Relaxed point defects in NaPaO3 (Pnma)

Each is one defect in a periodic cell, named by the atoms that it adds and removes. Nearby atoms may have rearranged, and its site needn't be the most stable one. Unless it was free, the lattice is the bulk crystal's, which may come from another functional.

One O vacancy (Na16O47Pa16, charge +2), loosely relaxed in r2SCAN:
79
Lattice="0 0 11.6131 -5.9709 -8.3585 5.8066 5.9709 -8.3585 5.8066" pbc="T T T"
Pa 2.963 -4.188 2.923
Na -0.209 -2.077 2.928
O 1.157 -3.712 3.999
O -1.799 -3.791 4.705
O -0.175 -6.298 5.193
Na -2.76 -6.293 5.799
Na 3.172 -6.301 5.81
Pa 0.045 -4.197 5.785
O 0.245 -2.1 6.373
O 1.808 -7.961 6.913
O -4.16 -7.903 6.937
O 1.872 -4.607 6.908
O -1.19 -7.929 7.561
O 4.772 -7.932 7.573
O -1.081 -4.711 7.616
O -2.746 -10.459 8.13
O 3.239 -10.45 8.164
Pa -2.848 -4.204 8.625
Pa 2.981 -12.532 8.718
Pa -2.99 -8.357 8.702
Pa 2.979 -8.353 8.723
Na 0.278 -6.335 8.667
Na -0.127 -2.042 8.713
Na -0.227 -10.425 8.787
O -3.303 -6.173 9.298
O 2.758 -6.248 9.298
O 1.178 -12.083 9.846
O 1.153 -8.769 9.816
O -4.82 -8.745 9.803
O 1.204 -3.711 9.848
O -1.826 -12.113 10.513
O -1.838 -8.776 10.482
O 4.15 -8.772 10.51
O -1.905 -3.732 10.468
O -0.25 -6.245 11.004
O -0.241 -14.607 11.069
Pa -0.002 -16.709 11.611
Pa -0.002 -12.522 11.624
Na 2.787 -10.458 11.553
Na -3.192 -10.45 11.586
Pa 5.966 -8.362 11.613
Pa -0.012 -8.339 11.594
Na -2.781 -6.257 11.638
Pa -0.004 -4.171 11.604
Na 3.122 -6.322 11.658
O 0.218 -10.435 12.187
O 0.203 -2.09 12.192
O -4.18 -7.89 12.724
O 1.801 -4.62 12.74
O 1.883 -12.925 12.754
O 1.792 -7.936 12.751
O -1.17 -7.949 13.408
O 4.774 -7.924 13.38
O -1.205 -4.622 13.361
O -1.054 -12.915 13.509
O 3.28 -10.512 13.897
O -2.764 -10.44 13.933
Na -0.437 -10.18 14.422
Na 0.184 -14.781 14.457
Pa -2.961 -12.53 14.519
Pa 2.973 -8.379 14.511
Pa -3.018 -8.331 14.506
Na 0.19 -6.239 14.455
O -3.25 -6.25 15.101
O 2.692 -6.295 15.103
O -4.814 -8.77 15.629
O 1.21 -9.017 15.66
O -1.727 -12.05 16.323
O -1.791 -8.806 16.262
O 4.164 -8.777 16.273
O -0.215 -14.561 16.817
Na -3.205 -10.435 17.391
Pa 0.006 -8.385 17.403
Pa -0.067 -12.565 17.541
Na 2.9 -10.321 17.486
O 0.227 -10.52 18.029
O 1.795 -12.947 18.469
O -1.162 -13.053 19.261
Na 0.175 -14.69 20.358

One O vacancy (Na16O47Pa16), loosely relaxed in r2SCAN:
79
Lattice="0 0 11.6131 -5.9709 -8.3585 5.8066 5.9709 -8.3585 5.8066" pbc="T T T"
Pa -2.98 -4.186 2.914
Na -0.224 -2.075 2.95
O 1.184 -3.709 4.018
O -1.795 -3.71 4.681
O -0.228 -6.266 5.198
Pa 5.969 -8.357 5.809
Pa 0.011 -4.173 5.8
Na -2.759 -6.27 5.877
Na 3.2 -6.269 5.857
O 0.267 -2.078 6.383
O 1.806 -7.905 6.93
O 1.816 -4.622 6.924
O -4.187 -7.853 6.958
O -1.182 -7.876 7.568
O 4.769 -7.906 7.569
O -1.166 -4.644 7.576
O -2.728 -10.457 8.072
O 3.222 -10.455 8.11
Na -0.178 -10.493 8.735
Pa -2.977 -8.406 8.677
Pa 2.976 -8.362 8.71
Na 0.202 -6.267 8.68
Pa 2.984 -4.179 8.708
Na -0.161 -2.052 8.722
O 2.738 -6.269 9.304
O 1.176 -8.837 9.84
O -4.799 -8.729 9.809
O 1.185 -3.706 9.843
O 1.191 -12.084 9.854
O -1.801 -12.073 10.487
O -1.825 -8.779 10.493
O 4.168 -8.816 10.477
O -1.827 -3.78 10.503
O -0.249 -14.63 11.003
O -0.164 -6.271 11.025
Pa 0.001 -12.545 11.617
Na -3.185 -10.451 11.592
Na 2.77 -10.425 11.552
Pa -0.002 -8.365 11.614
Na 3.183 -6.273 11.637
Pa 0.004 -4.178 11.618
Na -2.769 -6.254 11.694
O 0.232 -10.454 12.222
O 0.234 -2.086 12.226
O 1.804 -13.014 12.748
O 1.815 -7.917 12.739
O 1.817 -4.628 12.739
O -4.178 -7.884 12.771
O -1.189 -13.001 13.383
O -1.174 -7.9 13.394
O 4.806 -7.909 13.406
O -1.178 -4.648 13.39
O -2.748 -10.445 13.917
O 3.257 -10.438 13.881
Na 0.158 -14.659 14.473
Pa 2.999 -12.486 14.484
Pa -2.98 -8.353 14.525
Pa 2.994 -8.351 14.519
Na 0.215 -6.272 14.477
Na -0.216 -10.455 14.559
O -3.214 -6.269 15.142
O 2.74 -6.268 15.134
O 1.192 -12.131 15.631
O 1.184 -8.822 15.634
O -4.777 -8.819 15.662
O -1.798 -12.073 16.281
O -1.802 -8.821 16.297
O 4.168 -8.83 16.292
O -0.334 -14.625 16.837
Pa 0.003 -16.699 17.419
Pa 0.004 -12.548 17.418
Na -3.194 -10.483 17.354
Na 2.776 -10.459 17.393
Pa 0.007 -8.36 17.414
O 0.258 -10.452 18.006
O 1.793 -13.006 18.578
O -1.164 -12.978 19.213
Na 0.23 -14.621 20.281
Pa -2.977 -12.546 20.325

One O vacancy (Na16O47Pa16, charge +1, atomic moments summing to 0.5 μB), loosely relaxed in r2SCAN:
79
Lattice="0 0 11.6131 -5.9709 -8.3585 5.8066 5.9709 -8.3585 5.8066" pbc="T T T"
Pa -2.983 -4.178 2.913
Pa 2.978 -4.179 2.906
Na -0.211 -2.083 2.931
O 1.168 -3.718 4.014
O -1.815 -3.751 4.708
O -0.232 -6.273 5.209
Na -2.785 -6.278 5.824
Na 3.2 -6.267 5.84
Pa 0.014 -4.182 5.798
Pa 0.001 -0.001 5.804
O 0.237 -2.092 6.396
O -4.162 -7.906 6.935
O 1.805 -7.919 6.927
O 1.82 -4.621 6.925
O -1.178 -7.925 7.58
O 4.782 -7.923 7.577
O -1.144 -4.659 7.612
O -2.739 -10.454 8.107
O 3.24 -10.449 8.148
Na -0.208 -10.436 8.748
Pa -2.987 -8.361 8.704
Pa 2.981 -8.352 8.717
Na 0.246 -6.302 8.663
Pa -2.921 -4.205 8.693
Na -0.17 -2.068 8.734
O 2.744 -6.257 9.311
O -3.271 -6.234 9.318
O 1.182 -12.082 9.842
O -4.804 -8.793 9.818
O 1.164 -8.795 9.824
O 1.202 -3.71 9.852
O -1.813 -12.091 10.487
O -1.826 -8.798 10.484
O 4.154 -8.788 10.502
O -1.857 -3.736 10.5
O -0.231 -14.621 11.027
O -0.238 -6.26 11.005
Pa -0.004 -12.531 11.615
Na -3.19 -10.448 11.582
Na 2.772 -10.444 11.582
Pa -0.007 -8.352 11.601
Na -2.777 -6.265 11.642
Pa 0.005 -4.183 11.613
Na 3.162 -6.31 11.652
O 0.216 -10.443 12.205
O 0.222 -2.094 12.205
O -4.172 -7.895 12.731
O 1.803 -7.925 12.739
O 1.824 -4.625 12.726
O 1.811 -12.967 12.787
O -1.174 -13.003 13.39
O -1.176 -7.93 13.398
O 4.784 -7.923 13.384
O -1.176 -4.628 13.391
O 3.209 -10.485 13.94
O -2.75 -10.443 13.918
Na 0.197 -14.705 14.444
Pa -2.974 -12.536 14.513
Na -0.349 -10.275 14.494
Pa 2.977 -8.363 14.518
Pa -3.006 -8.345 14.51
Na 0.206 -6.286 14.483
O -3.239 -6.259 15.111
O 2.738 -6.269 15.106
O -4.807 -8.795 15.632
O 1.157 -8.819 15.622
O -1.709 -12.046 16.259
O -1.807 -8.806 16.281
O 4.156 -8.796 16.29
O -0.221 -14.6 16.801
Na -3.194 -10.448 17.376
Pa 0.001 -8.363 17.413
Pa 5.968 -8.356 17.416
Pa -0.006 -12.562 17.467
Na 2.86 -10.396 17.463
O 0.283 -10.486 17.979
O 1.824 -12.969 18.503
O -1.153 -13.006 19.211
Na 0.192 -14.665 20.319
